Relaxed structures: P3221 SiO2(10-11) on I-42d CuInSe2(110)

3 cells of SiO2(10-11) on 2 of CuInSe2(110), with [11-2-3] along [1-11]; the film is strained by −2.2% and −2.9% in the plane and +0.7% along its normal. The learned potential PET-MAD placed the film on the substrate, for up to three pairs of terminations. DFT then relaxed up to 6 Å on each side of the interface, with the rest of the substrate held and the rest of the film rigid, and the same atoms of each slab alone.

The interface (22 Cu, 22 In, 108 O, 44 Se and 54 Si atoms), relaxed in r2SCAN+rVV10:
250
Lattice="7.1032 0 0 2.323 13.3781 0 0 0 56" pbc="T T F"
Se 2.553 0.927 7.13
Se 7.266 7.616 7.13
Se 4.715 4.078 7.297
Se 2.325 10.767 7.297
Cu 2.667 3.074 8.018
In 5.195 6.515 8.002
Cu 7.38 9.763 8.018
In 2.805 13.204 8.002
Cu 3.309 0.126 9.239
Cu 8.022 6.815 9.239
Se 1.193 4.343 9.342
Se 5.906 11.032 9.342
In 5.916 3.265 9.444
In 3.526 9.954 9.444
Se 5.732 0.689 9.575
Se 3.342 7.378 9.575
Se 2.285 0.762 11.343
Se 6.998 7.451 11.343
Cu 4.705 6.684 11.45
Cu 9.418 13.373 11.45
In 2.359 3.377 11.466
In 7.072 10.066 11.466
Se 4.801 4.273 11.601
Se 2.411 10.962 11.601
Se 5.988 0.937 13.391
Se 3.598 7.626 13.391
In 3.552 0 13.515
Cu 5.908 3.345 13.515
In 1.161 6.689 13.515
Cu 3.518 10.034 13.515
Se 1.099 4.08 13.638
Se 5.812 10.769 13.638
Se 4.65 4.08 15.437
Se 2.26 10.769 15.437
In 0 0 15.56
Cu 2.357 3.345 15.56
In 4.713 6.689 15.56
Cu 7.07 10.034 15.56
Se 2.436 0.937 15.684
Se 7.149 7.626 15.684
Se 1.241 4.282 17.482
Se 5.954 10.971 17.482
Cu 3.552 0 17.606
In 5.908 3.345 17.606
Cu 1.161 6.689 17.606
In 3.518 10.034 17.606
Se 5.845 0.735 17.729
Se 3.455 7.424 17.729
Se 2.294 0.735 19.528
Se 7.007 7.424 19.528
Cu 0 0 19.652
In 2.357 3.345 19.652
Cu 4.713 6.689 19.652
In 7.07 10.034 19.652
Se 4.793 4.282 19.775
Se 2.403 10.971 19.775
Se 5.988 0.937 21.574
Se 3.598 7.626 21.574
In 3.552 0 21.697
Cu 5.908 3.345 21.697
In 1.161 6.689 21.697
Cu 3.518 10.034 21.697
Se 1.099 4.08 21.821
Se 5.812 10.769 21.821
Se 4.713 4.074 23.65
In 2.4 13.157 23.584
Se 2.357 1.047 23.715
Cu 2.387 3.471 23.743
In 4.632 6.672 23.747
Cu 7.231 10.111 23.705
Se 2.487 10.601 23.819
Se 7.018 7.686 23.887
In 6.353 3.18 25.507
Cu 3.375 0.04 25.583
Se 5.751 0.71 25.561
Se 1.355 4.631 25.622
Se 2.989 7.292 25.702
Se 6.134 11.09 25.706
Cu 7.142 6.738 26.126
In 3.928 9.703 26.149
Cu 0.588 0.553 26.78
Cu 4.691 6.17 26.948
Se 2.646 1.049 27.558
In 2.805 3.532 27.566
Se 2.714 11.623 27.636
Se 5.507 4.06 27.849
Se 5.738 8.118 27.794
In 7.184 11.199 28.094
O 2.203 4.473 29.239
O 7.805 9.581 29.223
O 6.62 12.626 29.458
O 5.398 1.662 29.603
Si 6.446 2.84 29.764
O 3.462 6.684 29.849
Si 4.968 7.269 29.794
O 0.808 2.186 29.854
Si 3.279 11.656 29.875
O 6.061 6.135 30.06
O 4.503 10.625 30.062
Si 4.476 0.548 30.353
Si 2.627 5.403 30.447
O 3.647 13.101 30.381
Si 8.13 9.986 30.726
O 1.967 11.306 30.705
O 3.163 1.418 30.799
Si 1.58 1.206 30.905
O 6.411 3.832 31.021
O 5.119 8.316 31.009
O 1.25 5.821 31.216
Si 6.804 5.39 31.271
Si 5.226 9.881 31.322
O 6.749 10.356 31.494
O 3.556 4.711 31.61
O 1.886 8.935 31.605
O 5.252 0.249 31.748
O 1.043 1.362 32.434
O 6.202 5.758 32.711
O 4.489 10.21 32.713
Si 3.372 4.095 33.096
Si 1.754 8.479 33.142
O 5.705 12.485 33.211
Si 7.252 12.961 33.164
O 4.324 2.815 33.326
O 1.824 3.663 33.292
O 7.308 8.083 33.341
O 2.748 7.238 33.35
O 8.253 11.73 33.392
Si 1.101 2.301 33.769
Si 6.52 6.809 33.894
Si 4.916 11.255 33.882
O 6.739 2.697 34.316
O 3.744 5.095 34.313
O 2.128 9.548 34.298
O 5.168 0.597 34.395
Si 5.215 2.198 34.528
O 5.128 7.334 34.5
O 3.542 11.79 34.52
Si 3.655 6.677 34.556
Si 2.064 11.133 34.562
O 1.924 1.621 35.001
O 7.434 6.08 35.001
O 5.841 10.539 35.001
O 4.647 2.575 36.003
O 3.054 7.034 36.003
O 8.563 11.493 36.003
Si 1.714 0.98 36.464
Si 7.223 5.439 36.464
Si 5.63 9.898 36.464
O 0.19 0.467 36.564
O 5.7 4.926 36.564
O 4.107 9.386 36.564
O 1.151 4.226 36.674
O 6.66 8.686 36.674
O 5.067 13.145 36.674
Si 4.927 3.657 37.172
Si 3.334 8.116 37.172
Si 8.844 12.575 37.172
O 1.986 2.008 37.675
O 7.496 6.468 37.675
O 5.903 10.927 37.675
O 3.526 4.161 37.776
O 1.933 8.621 37.776
O 7.442 13.08 37.776
Si 2.018 3.6 37.882
Si 7.528 8.059 37.882
Si 5.935 12.518 37.882
O 5.829 3.001 38.344
O 4.236 7.461 38.344
O 2.643 11.92 38.344
O 1.449 3.955 39.346
O 6.959 8.415 39.346
O 5.365 12.874 39.346
Si 5.619 2.36 39.807
Si 4.025 6.82 39.807
Si 2.432 11.279 39.807
O 4.095 1.848 39.908
O 2.502 6.307 39.908
O 8.012 10.766 39.908
O 6.649 1.148 40.017
O 5.056 5.607 40.017
O 3.462 10.066 40.017
Si 3.323 0.578 40.516
Si 1.729 5.037 40.516
Si 7.239 9.497 40.516
O 5.891 3.389 41.019
O 4.298 7.848 41.019
O 2.705 12.308 41.019
O 1.921 1.083 41.119
O 7.431 5.542 41.119
O 5.838 10.001 41.119
Si 0.414 0.521 41.225
Si 5.923 4.98 41.225
Si 4.33 9.44 41.225
O 2.631 4.382 41.688
O 8.141 8.841 41.688
O 6.548 13.301 41.688
O 6.947 0.877 42.689
O 5.354 5.336 42.689
O 3.761 9.796 42.689
Si 2.421 3.741 43.151
Si 7.931 8.2 43.151
Si 6.337 12.66 43.151
O 3.546 2.592 43.261
O 0.897 3.228 43.251
O 1.953 7.051 43.261
O 6.407 7.688 43.251
O 7.463 11.511 43.261
O 4.814 12.147 43.251
Si 7.282 1.9 43.891
Si 5.689 6.359 43.891
Si 4.095 10.819 43.891
O 4.299 0.374 44.324
O 2.705 4.833 44.324
O 8.215 9.293 44.324
Si 4.333 1.977 44.525
Si 2.74 6.437 44.525
Si 8.249 10.896 44.525
O 5.898 2.39 44.584
O 4.305 6.849 44.584
O 2.712 11.309 44.584
O 1.135 1.118 44.962
O 6.645 5.577 44.962
O 5.052 10.036 44.962
O 3.552 2.514 45.838
O 1.959 6.974 45.838
O 7.468 11.433 45.838
O 1.131 3.863 46.336
O 6.641 8.323 46.336
O 5.047 12.782 46.336
Si 1.466 0.425 46.412
Si 6.976 4.884 46.412
Si 5.383 9.344 46.412
Si 2.386 3.002 46.887
O 5.618 4.208 46.947
Si 7.896 7.462 46.887
O 4.024 8.667 46.947
Si 6.303 11.921 46.887
O 2.431 13.127 46.947
O 1.791 1.621 47.455
O 7.301 6.081 47.455
O 5.708 10.54 47.455
O 3.262 3.788 47.997
O 1.668 8.247 47.997
O 7.178 12.707 47.997
Si 4.846 3.373 48.079
Si 3.252 7.832 48.079
Si 8.762 12.291 48.079
O 5.438 2.229 48.881
O 3.845 6.689 48.881
O 2.251 11.148 48.881

The strained slab of P3221 SiO2(10-11) alone (108 O and 54 Si atoms), relaxed in r2SCAN+rVV10:
162
Lattice="7.1032 0 0 2.323 13.3781 0 0 0 34.56" pbc="T T F"
O 1.006 5.509 6.741
O 6.24 12.335 7.571
Si 1.372 5.956 8.139
Si 3.631 0.217 8.35
O 8.544 10.184 8.389
O 4.528 1.565 8.463
O 2.953 6.29 8.552
O 7.813 7.467 8.652
O 7.002 0.768 9.049
O 5.39 5.229 9.056
Si 7.754 8.942 9.101
O 3.926 9.617 9.098
O 2.42 0.38 9.384
O 0.886 4.969 9.426
Si 2.616 10.418 9.467
Si 5.701 1.562 9.582
Si 4.074 5.97 9.607
O 6.368 9.422 9.689
Si 0.982 0.082 10.016
Si 6.551 4.591 9.983
O 6.196 2.99 10.11
O 2.938 11.855 10.074
Si 4.923 8.943 10.182
O 4.656 7.373 10.275
O 1.75 9.251 10.534
O 5.061 0.532 10.708
O 3.485 4.983 10.765
O 0.921 0.721 11.509
O 6.416 5.203 11.515
O 4.638 9.68 11.614
O 1.706 3.263 11.818
O 5.655 12.17 11.785
O 7.199 7.762 11.882
Si 3.131 4.025 11.984
Si 1.55 8.439 12.01
Si 7.059 12.969 11.974
O 4.245 2.883 12.215
O 2.661 7.324 12.221
O 8.199 11.848 12.188
Si 1.016 1.988 12.532
Si 6.506 6.427 12.543
Si 4.913 10.96 12.573
O 6.649 2.366 13.072
O 5.058 6.847 13.114
O 3.494 11.476 13.137
O 1.681 9.525 13.172
O 4.734 0.529 13.284
O 3.145 4.965 13.311
Si 1.938 11.11 13.345
Si 5.081 2.111 13.351
Si 3.5 6.533 13.368
O 1.931 1.618 13.828
O 7.441 6.078 13.828
O 5.848 10.537 13.828
O 4.654 2.572 14.829
O 3.061 7.032 14.829
O 8.57 11.491 14.829
Si 1.721 0.977 15.29
Si 7.23 5.437 15.29
Si 5.637 9.896 15.29
O 0.197 0.465 15.391
O 5.707 4.924 15.391
O 4.114 9.383 15.391
O 1.157 4.224 15.501
O 6.667 8.683 15.501
O 5.074 13.143 15.501
Si 4.934 3.654 15.999
Si 3.341 8.114 15.999
Si 8.851 12.573 15.999
O 1.993 2.006 16.502
O 7.503 6.465 16.502
O 5.91 10.925 16.502
O 3.533 4.159 16.602
O 1.94 8.618 16.602
O 7.449 13.078 16.602
Si 2.025 3.597 16.708
Si 7.535 8.057 16.708
Si 5.942 12.516 16.708
O 5.836 2.999 17.171
O 4.243 7.458 17.171
O 2.65 11.918 17.171
O 1.456 3.953 18.172
O 6.966 8.413 18.172
O 5.372 12.872 18.172
Si 5.626 2.358 18.634
Si 4.032 6.817 18.634
Si 2.439 11.277 18.634
O 4.102 1.845 18.734
O 2.509 6.305 18.734
O 8.019 10.764 18.734
O 6.656 1.145 18.844
O 5.063 5.605 18.844
O 3.469 10.064 18.844
Si 3.33 0.576 19.342
Si 1.736 5.035 19.342
Si 7.246 9.494 19.342
O 5.898 3.387 19.845
O 4.305 7.846 19.845
O 2.712 12.305 19.845
O 1.928 1.08 19.945
O 7.438 5.54 19.945
O 5.845 9.999 19.945
Si 0.421 0.519 20.051
Si 5.931 4.978 20.051
Si 4.337 9.437 20.051
O 2.638 4.38 20.514
O 8.148 8.839 20.514
O 6.555 13.298 20.514
O 6.955 0.875 21.516
O 5.361 5.334 21.516
O 3.768 9.793 21.516
Si 2.428 3.739 21.977
Si 7.938 8.198 21.977
Si 6.344 12.657 21.977
O 3.553 2.59 22.088
O 0.904 3.226 22.077
O 1.96 7.049 22.088
O 6.414 7.685 22.077
O 7.47 11.508 22.088
O 4.821 12.145 22.077
Si 7.289 1.898 22.717
Si 5.696 6.357 22.717
Si 4.102 10.816 22.717
O 4.306 0.372 23.15
O 2.712 4.831 23.15
O 8.222 9.29 23.15
Si 4.34 1.975 23.351
O 5.905 2.388 23.411
Si 2.747 6.434 23.351
O 4.312 6.847 23.411
Si 8.256 10.894 23.351
O 2.719 11.306 23.411
O 1.142 1.115 23.789
O 6.652 5.575 23.789
O 5.059 10.034 23.789
O 3.559 2.512 24.665
O 1.966 6.972 24.665
O 7.476 11.431 24.665
Si 1.473 0.422 25.238
O 1.138 3.861 25.162
Si 6.983 4.882 25.238
O 6.647 8.32 25.162
Si 5.389 9.341 25.238
O 5.054 12.78 25.162
Si 2.393 3 25.714
Si 7.903 7.46 25.714
Si 6.31 11.919 25.714
O 5.625 4.205 25.774
O 4.031 8.665 25.774
O 2.438 13.124 25.774
O 1.798 1.619 26.282
O 7.308 6.079 26.282
O 5.715 10.538 26.282
O 3.269 3.785 26.824
O 1.675 8.245 26.824
O 7.185 12.704 26.824
Si 4.853 3.37 26.906
Si 3.259 7.83 26.906
Si 8.769 12.289 26.906
O 5.445 2.227 27.707
O 3.852 6.687 27.707
O 2.258 11.146 27.707

The interface (22 Cu, 22 In, 108 O, 44 Se and 54 Si atoms), relaxed in r2SCAN+rVV10:
250
Lattice="7.1032 0 0 2.323 13.3781 0 0 0 56" pbc="T T F"
Se 2.553 0.927 6.574
Se 7.266 7.616 6.574
Se 4.715 4.078 6.741
Se 2.325 10.767 6.741
In 5.195 6.515 7.446
In 2.805 13.204 7.446
Cu 2.667 3.074 7.462
Cu 7.38 9.763 7.462
Cu 3.309 0.126 8.683
Cu 8.022 6.815 8.683
Se 1.193 4.343 8.786
Se 5.906 11.032 8.786
In 5.916 3.265 8.888
In 3.526 9.954 8.888
Se 5.732 0.689 9.018
Se 3.342 7.378 9.018
Se 2.285 0.762 10.787
Se 6.998 7.451 10.787
In 2.359 3.377 10.91
Cu 4.705 6.684 10.894
In 7.072 10.066 10.91
Cu 9.418 13.373 10.894
Se 4.801 4.273 11.044
Se 2.411 10.962 11.044
Se 5.988 0.937 12.835
Se 3.598 7.626 12.835
In 3.552 0 12.959
Cu 5.908 3.345 12.959
In 1.161 6.689 12.959
Cu 3.518 10.034 12.959
Se 1.099 4.08 13.082
Se 5.812 10.769 13.082
Se 4.65 4.08 14.881
Se 2.26 10.769 14.881
In 0 0 15.004
Cu 2.357 3.345 15.004
In 4.713 6.689 15.004
Cu 7.07 10.034 15.004
Se 2.436 0.937 15.128
Se 7.149 7.626 15.128
Se 1.241 4.282 16.926
Se 5.954 10.971 16.926
Cu 3.552 0 17.05
In 5.908 3.345 17.05
Cu 1.161 6.689 17.05
In 3.518 10.034 17.05
Se 5.845 0.735 17.173
Se 3.455 7.424 17.173
Se 2.294 0.735 18.972
Se 7.007 7.424 18.972
Cu 0 0 19.096
In 2.357 3.345 19.096
Cu 4.713 6.689 19.096
In 7.07 10.034 19.096
Se 4.793 4.282 19.219
Se 2.403 10.971 19.219
Se 5.988 0.937 21.018
Se 3.598 7.626 21.018
In 3.552 0 21.141
Cu 5.908 3.345 21.141
In 1.161 6.689 21.141
Cu 3.518 10.034 21.141
Se 1.099 4.08 21.265
Se 5.812 10.769 21.265
Se 4.687 4.138 23.091
Cu 7.209 10.013 23.091
Se 2.357 10.785 23.1
In 2.4 13.374 23.108
Cu 2.4 3.414 23.194
Se 2.499 0.972 23.273
In 4.591 6.776 23.302
Se 7.092 7.604 23.309
Cu 5.989 13.132 24.988
Se 1.257 4.367 25.101
Se 6.14 10.761 25.13
Se 5.88 0.737 25.241
In 5.958 3.409 25.294
Se 3.179 7.78 25.291
Cu 8.076 6.793 25.39
In 3.475 10.6 25.622
Cu 0.662 0.028 26.34
Cu 4.588 6.433 26.535
In 2.544 2.941 26.88
Se 2.765 0.404 27.059
Se 6.59 7.577 27.07
Se 4.737 4.271 27.41
In 6.767 10.254 27.628
O 1.236 2.886 28.46
Se 2.047 10.672 28.602
O 5.214 11.129 28.642
O 6.862 6.744 28.712
Si 5.394 12.11 29.896
O 6.822 12.835 29.866
Si 1.387 3.187 29.978
Si 6.993 7.553 30.097
O 4.205 13.19 30.135
O 6.045 8.865 30.165
O 7.641 4.518 30.348
O 1.419 8.006 30.345
Si 5.367 0.738 30.391
O 2.965 3.459 30.428
Si 2.077 9.473 30.538
O 3.589 9.195 31.039
O 0.965 2.097 31.105
Si 1.007 0.495 31.291
O 6.496 6.608 31.322
Si 5.129 9.607 31.29
O 5.342 11.188 31.265
O 8.915 13.339 31.271
O 5.226 4.28 31.479
Si 6.669 5.026 31.487
O 4.395 1.271 31.746
Si 3.664 4.13 31.659
O 8.35 10.188 31.76
O 2.889 5.477 32.047
O 1.653 0.243 32.777
O 5.581 9.12 32.773
O 7.312 4.7 32.938
Si 4.659 1.78 33.206
Si 8.54 10.824 33.22
O 3.61 3.206 33.29
Si 3.046 6.342 33.399
O 2.979 11.256 33.397
O 6.143 2.327 33.47
O 4.579 6.777 33.485
O 2.032 7.565 33.496
O 7.551 12.069 33.499
Si 6.962 3.583 34.029
Si 5.354 8.097 33.977
Si 3.742 12.553 33.953
O 8.22 9.786 34.438
O 4.231 0.885 34.473
O 1.278 3.048 34.602
O 2.741 5.317 34.623
O 6.753 7.598 34.602
O 5.14 12.054 34.595
Si 2.724 3.728 34.707
Si 8.241 8.207 34.688
Si 6.633 12.639 34.686
O 6.043 4.306 35.144
O 4.45 8.765 35.144
O 2.857 13.225 35.144
O 3.32 3.352 36.145
O 1.727 7.811 36.145
O 7.237 12.27 36.145
Si 0.744 0.487 36.607
Si 6.254 4.947 36.607
Si 4.66 9.406 36.607
O 2.267 1 36.707
O 7.777 5.46 36.707
O 6.184 9.919 36.707
O 6.817 1.7 36.817
O 5.223 6.16 36.817
O 3.63 10.619 36.817
Si 3.04 2.27 37.315
Si 1.447 6.729 37.315
Si 6.957 11.189 37.315
O 5.981 3.918 37.818
O 4.388 8.377 37.818
O 2.794 12.837 37.818
O 4.441 1.765 37.918
O 2.848 6.225 37.918
O 8.358 10.684 37.918
Si 5.949 2.327 38.024
Si 4.356 6.786 38.024
Si 2.762 11.246 38.024
O 2.138 2.925 38.487
O 7.648 7.385 38.487
O 6.055 11.844 38.487
O 6.518 1.971 39.489
O 4.925 6.43 39.489
O 3.332 10.89 39.489
Si 2.349 3.566 39.95
Si 7.859 8.025 39.95
Si 6.265 12.485 39.95
O 3.872 4.079 40.05
O 2.279 8.538 40.05
O 7.789 12.998 40.05
O 2.912 0.32 40.16
O 1.318 4.779 40.16
O 6.828 9.238 40.16
Si 6.238 0.889 40.658
Si 4.645 5.349 40.658
Si 3.051 9.808 40.658
O 2.076 2.538 41.161
O 7.586 6.997 41.161
O 5.992 11.456 41.161
O 0.536 0.384 41.262
O 6.046 4.844 41.262
O 4.453 9.303 41.262
Si 2.044 0.946 41.367
Si 7.554 5.406 41.367
Si 5.96 9.865 41.367
O 5.336 1.545 41.83
O 3.743 6.004 41.83
O 2.149 10.463 41.83
O 2.613 0.59 42.832
O 1.02 5.05 42.832
O 6.53 9.509 42.832
Si 5.547 2.186 43.293
Si 3.953 6.645 43.293
Si 2.36 11.104 43.293
O 7.07 2.698 43.394
O 5.477 7.157 43.394
O 3.883 11.617 43.394
O 4.522 3.418 43.48
O 2.929 7.878 43.48
O 8.439 12.337 43.48
Si 0.718 3.982 44.001
Si 6.228 8.441 44.001
Si 4.634 12.901 44.001
O 5.236 1.183 44.568
O 2.132 3.468 44.587
O 3.643 5.642 44.568
O 7.642 7.927 44.587
O 2.049 10.101 44.568
O 6.048 12.386 44.587
Si 3.623 4.02 44.662
Si 2.03 8.479 44.662
Si 7.54 12.938 44.662
O 1.419 0.229 45.128
O 6.928 4.688 45.128
O 5.335 9.148 45.128
O 4.235 3.579 46.115
O 2.642 8.039 46.115
O 8.152 12.498 46.115
Si 1.535 0.834 46.63
Si 7.044 5.293 46.63
Si 5.451 9.752 46.63
O 0.611 2.133 46.701
O 6.121 6.592 46.701
O 4.527 11.051 46.701
O 3.149 1.216 46.808
O 1.555 5.676 46.808
O 7.065 10.135 46.808
Si 4.32 2.233 46.949
Si 2.726 6.692 46.949
Si 8.236 11.151 46.949
O 6.668 4.227 47.738
O 5.074 8.686 47.738
O 3.481 13.146 47.738
O 5.457 1.978 47.964
O 3.864 6.438 47.964
O 2.27 10.897 47.964
Si 7.037 2.684 48.138
Si 5.444 7.143 48.138
Si 3.851 11.602 48.138
O 0.707 2.344 49.405
O 6.217 6.803 49.405
O 4.624 11.262 49.405

The strained slab of P3221 SiO2(10-11) alone (108 O and 54 Si atoms), relaxed in r2SCAN+rVV10:
162
Lattice="7.1032 0 0 2.323 13.3781 0 0 0 34.56" pbc="T T F"
O 0.666 1.971 8.139
O 4.583 10.883 8.143
O 6.143 6.413 8.171
O 2.966 3.711 8.406
O 8.465 8.129 8.448
O 6.883 12.621 8.418
O 2.238 0.198 8.686
O 7.746 4.664 8.692
O 6.151 9.11 8.691
Si 1.362 3.261 8.76
Si 6.852 7.7 8.786
Si 5.278 12.172 8.766
Si 5.288 0.181 9.443
Si 3.698 4.632 9.444
Si 2.092 9.063 9.475
O 6.82 0.142 9.59
Si 1.18 1.009 9.63
O 5.228 4.559 9.614
Si 6.678 5.45 9.649
O 3.627 9.048 9.586
Si 5.086 9.922 9.63
O 1.571 2.542 10.217
O 2.864 5.711 10.246
O 7.049 6.985 10.246
O 5.477 11.454 10.224
O 4.446 1.249 10.251
O 8.358 10.15 10.265
O 1.63 0.336 11.129
O 7.15 4.775 11.136
O 5.533 9.245 11.128
Si 4.662 1.972 11.718
Si 3.07 6.43 11.716
Si 8.582 10.893 11.72
O 6.198 2.384 11.766
O 3.695 3.269 11.828
O 4.605 6.843 11.776
O 2.103 7.732 11.817
O 3.012 11.318 11.751
O 7.611 12.186 11.827
Si 6.963 3.717 12.291
Si 5.367 8.185 12.285
Si 3.775 12.65 12.281
O 4.309 0.947 12.898
O 2.705 5.404 12.893
O 6.763 7.694 12.946
O 8.243 9.871 12.908
O 5.166 12.145 12.945
O 1.251 3.213 12.954
Si 2.732 3.797 13.061
Si 8.249 8.264 13.061
Si 6.65 12.718 13.061
O 6.051 4.334 13.493
O 4.457 8.793 13.493
O 2.864 13.253 13.493
O 3.328 3.38 14.495
O 1.735 7.839 14.495
O 7.244 12.299 14.495
Si 0.752 0.516 14.956
Si 6.261 4.975 14.956
Si 4.668 9.434 14.956
O 2.275 1.028 15.056
O 7.785 5.488 15.056
O 6.191 9.947 15.056
O 6.824 1.728 15.166
O 5.231 6.188 15.166
O 3.638 10.647 15.166
Si 3.048 2.298 15.664
Si 1.454 6.757 15.664
Si 6.964 11.217 15.664
O 5.989 3.946 16.167
O 4.395 8.406 16.167
O 2.802 12.865 16.167
O 4.449 1.793 16.267
O 2.856 6.253 16.267
O 8.365 10.712 16.267
Si 5.956 2.355 16.373
Si 4.363 6.814 16.373
Si 2.77 11.274 16.373
O 2.146 2.953 16.836
O 7.655 7.413 16.836
O 6.062 11.872 16.836
O 6.526 1.999 17.838
O 4.933 6.458 17.838
O 3.339 10.918 17.838
Si 2.356 3.594 18.299
Si 7.866 8.054 18.299
Si 6.273 12.513 18.299
O 3.88 4.107 18.399
O 2.286 8.566 18.399
O 7.796 13.026 18.399
O 2.919 0.348 18.509
O 1.326 4.807 18.509
O 6.836 9.266 18.509
Si 6.246 0.917 19.008
Si 4.652 5.377 19.008
Si 3.059 9.836 19.008
O 2.083 2.566 19.511
O 7.593 7.025 19.511
O 6 11.484 19.511
O 0.544 0.412 19.611
O 6.054 4.872 19.611
O 4.46 9.331 19.611
Si 2.051 0.974 19.717
Si 7.561 5.434 19.717
Si 5.968 9.893 19.717
O 5.344 1.573 20.179
O 3.75 6.032 20.179
O 2.157 10.491 20.179
O 2.621 0.618 21.181
O 1.027 5.078 21.181
O 6.537 9.537 21.181
Si 5.554 2.214 21.642
Si 3.961 6.673 21.642
Si 2.367 11.132 21.642
O 7.078 2.726 21.743
O 5.484 7.186 21.743
O 3.891 11.645 21.743
O 4.53 3.446 21.829
O 2.936 7.906 21.829
O 8.446 12.365 21.829
Si 0.725 4.01 22.351
Si 6.235 8.47 22.351
Si 4.642 12.929 22.351
O 5.244 1.211 22.918
O 2.139 3.496 22.936
O 3.65 5.67 22.918
O 7.649 7.955 22.936
O 2.057 10.13 22.918
O 6.056 12.415 22.936
Si 3.631 4.048 23.011
Si 2.037 8.507 23.011
Si 7.547 12.966 23.011
O 1.426 0.257 23.477
O 6.936 4.716 23.477
O 5.343 9.176 23.477
O 4.243 3.607 24.464
O 2.649 8.067 24.464
O 8.159 12.526 24.464
Si 1.542 0.862 24.98
O 0.618 2.161 25.05
Si 7.052 5.321 24.98
O 6.128 6.62 25.05
Si 5.459 9.78 24.98
O 4.535 11.079 25.05
O 3.156 1.244 25.157
O 1.563 5.704 25.157
O 7.073 10.163 25.157
Si 4.327 2.261 25.298
Si 2.734 6.72 25.298
Si 8.244 11.179 25.298
O 6.675 4.255 26.087
O 5.082 8.714 26.087
O 3.488 13.174 26.087
O 5.464 2.006 26.313
O 3.871 6.466 26.313
O 2.278 10.925 26.313
Si 7.045 2.712 26.488
Si 5.452 7.171 26.488
Si 3.858 11.631 26.488
O 0.715 2.372 27.754
O 6.225 6.831 27.754
O 4.631 11.29 27.754
